Relaxed surfaces of KNaO2 (P63/mmc)

Miller indices refer to the conventional cell with roughly a = 3.9 Å, c = 9.6 Å. A slab's termination, or an adsorbate's site, needn't be the most stable one. Unless it was free, the lattice is the bulk crystal's, which may come from another functional.

A (10-11) slab (16 K, 16 Na and 32 O atoms), relaxed in r2SCAN:
64
Lattice="7.6078 0 0 1.902 10.2915 0 0 0 28.0438" pbc="T T F"
K 7.603 6.323 7.969
Na 5.685 1.914 8.248
Na 1.918 1.892 8.273
O 3.799 0.812 8.809
O 7.607 0.861 8.772
K 3.803 9.117 9.241
O 3.807 2.26 9.341
O 7.602 2.321 9.271
K 7.619 9.319 9.42
O 1.819 5.867 9.59
O 5.79 5.875 9.605
O 1.752 7.379 9.715
O 5.864 7.388 9.698
Na 3.799 6.204 10.542
K 1.899 3.638 10.854
K 5.708 3.642 10.853
Na 7.614 6.254 10.866
Na 7.621 0.927 11.135
Na 3.793 0.891 11.181
O 3.784 10.105 11.896
O 7.63 10.135 11.93
O 1.887 1.265 12.402
O 5.723 1.298 12.413
K 5.692 8.171 12.418
O 3.799 4.8 12.481
K 1.915 8.178 12.453
O 7.612 4.792 12.605
O 3.799 6.268 12.913
O 7.612 6.244 13.103
Na 1.932 5.171 13.806
Na 5.676 5.168 13.795
K 3.801 2.508 14.002
K 7.611 2.511 14.042
Na 3.774 10.14 14.238
Na 7.638 10.143 14.248
O 5.702 9.067 14.941
O 1.907 9.042 15.131
O 3.8 0.227 15.439
O 7.612 0.219 15.563
O 5.689 3.721 15.631
O 1.917 3.754 15.641
K 3.791 7.133 15.591
K 7.622 7.14 15.625
O 1.922 5.206 16.148
O 5.684 5.176 16.113
Na 3.791 4.092 16.909
Na 7.618 4.128 16.863
K 1.905 1.381 17.19
K 5.704 1.377 17.19
Na 5.7 9.057 17.178
Na 1.907 9.107 17.502
O 3.954 7.932 18.329
O 7.449 7.923 18.346
O 7.524 9.435 18.439
O 3.887 9.443 18.454
K 5.694 5.991 18.624
O 7.605 2.759 18.702
O 3.809 2.698 18.773
K 1.903 6.194 18.803
O 7.612 4.207 19.235
O 3.805 4.158 19.272
Na 1.886 3.127 19.771
Na 5.727 3.105 19.796
K 5.71 8.987 20.075

A (10-11) slab (8 K, 8 Na and 16 O atoms), relaxed in r2SCAN with the first 13 atoms held:
32
Lattice="3.8039 0 0 1.902 10.2915 0 0 0 27.7837" pbc="T T F"
O 3.804 10.117 11.956
O 1.902 1.278 12.447
O 3.804 4.796 12.476
K 1.902 8.183 12.461
O 3.804 6.248 12.967
Na 1.902 5.17 13.762
K 3.804 2.51 14.022
Na 3.804 10.14 14.282
O 1.902 9.063 15.077
O 3.804 0.223 15.568
O 1.902 3.741 15.597
K 3.804 7.128 15.582
O 1.902 5.193 16.088
K 3.804 6.149 7.795
Na 1.902 1.934 8.202
O 3.804 0.853 8.858
O 3.804 2.312 9.338
K 3.804 9.305 9.34
O 1.902 5.779 9.478
O 1.902 7.297 9.476
Na 3.804 6.201 10.713
K 1.902 3.576 10.891
Na 3.804 0.924 11.211
Na 3.804 4.177 16.914
K 1.902 1.388 17.323
Na 1.902 9.083 17.4
O 3.804 7.897 18.03
O 3.804 9.264 18.522
O 3.804 2.805 18.748
K 1.902 6.247 18.917
O 3.804 4.26 19.255
Na 1.902 3.194 19.846

A (0001) slab (8 K, 8 Na and 16 O atoms), relaxed in r2SCAN:
32
Lattice="3.8039 0 0 0 6.5886 0 0 0 35.06" pbc="T T F"
K 0 6.468 8.104
O 1.902 0.996 9.354
O 0 4.527 9.592
Na 0 2.315 10.034
Na 1.902 5.418 10.36
O 1.902 1.109 10.872
O 0 4.376 11.11
K 0 0.054 12.646
K 1.902 3.235 12.666
O 0 2.184 14.349
O 1.902 5.503 14.305
Na 1.902 1.095 15.122
Na 0 4.397 15.064
O 1.902 5.485 15.839
O 0 2.203 15.88
K 1.902 3.311 17.528
K 0 6.572 17.532
O 1.902 1.092 19.18
O 0 4.398 19.221
Na 0 2.199 19.938
Na 1.902 5.486 19.996
O 1.902 1.11 20.711
O 0 4.38 20.755
K 0 0.059 22.394
K 1.902 3.24 22.414
O 1.902 5.506 23.95
O 0 2.185 24.188
Na 0 4.465 24.7
Na 1.902 0.979 25.026
O 1.902 5.356 25.468
O 0 2.299 25.706
K 1.902 3.415 26.956

A (10-10) slab (8 K, 8 Na and 16 O atoms), relaxed in r2SCAN:
32
Lattice="3.8039 0 0 0 9.75 0 0 0 28.7371" pbc="T T F"
K 0 7.164 7.338
O 1.902 6.41 8.842
O 1.902 7.935 8.837
Na 1.902 2.305 9.121
O 0 1.531 9.984
O 0 3.07 9.987
Na 0 7.175 10.081
K 1.902 4.758 10.998
K 1.902 9.592 10.991
Na 0 2.298 12.182
O 0 6.409 12.206
O 0 7.944 12.205
O 1.902 1.531 13.246
O 1.902 3.067 13.245
Na 1.902 7.176 13.304
K 0 4.738 14.368
K 0 9.613 14.369
Na 1.902 2.301 15.433
O 1.902 6.406 15.492
O 1.902 7.942 15.492
O 0 1.534 16.531
O 0 3.069 16.532
Na 0 7.173 16.555
K 1.902 4.717 17.746
K 1.902 9.633 17.739
Na 0 2.3 18.657
O 0 7.945 18.75
O 0 6.406 18.753
Na 1.902 7.18 19.616
O 1.902 1.535 19.895
O 1.902 3.06 19.901
K 0 2.289 21.399

A (10-12) slab (8 K, 8 Na and 16 O atoms), relaxed in r2SCAN:
32
Lattice="3.8039 0 0 0 11.7674 0 0 0 25.5164" pbc="T T F"
O 1.902 4.877 8.121
K 0 7.84 8.305
Na 0 11.033 8.269
O 1.902 10.051 8.606
K 1.902 2.487 8.714
O 1.902 6.201 8.863
Na 0 4.933 9.218
O 1.902 11.432 9.316
O 0 2.876 10.523
Na 1.902 9.415 10.817
K 0 0.346 11.423
O 0 4.134 11.39
K 1.902 6.231 11.432
O 0 8.257 11.379
Na 1.902 2.933 11.906
O 0 9.558 12.195
O 1.902 1.066 13.322
Na 0 7.691 13.611
O 1.902 2.367 14.138
K 0 4.392 14.085
O 1.902 6.489 14.126
K 1.902 10.277 14.094
Na 0 1.208 14.7
O 1.902 7.748 14.993
O 0 10.959 16.2
Na 1.902 5.69 16.299
O 0 4.423 16.653
K 0 8.137 16.803
O 0 0.572 16.91
K 1.902 2.783 17.211
Na 1.902 11.358 17.248
O 0 5.747 17.395
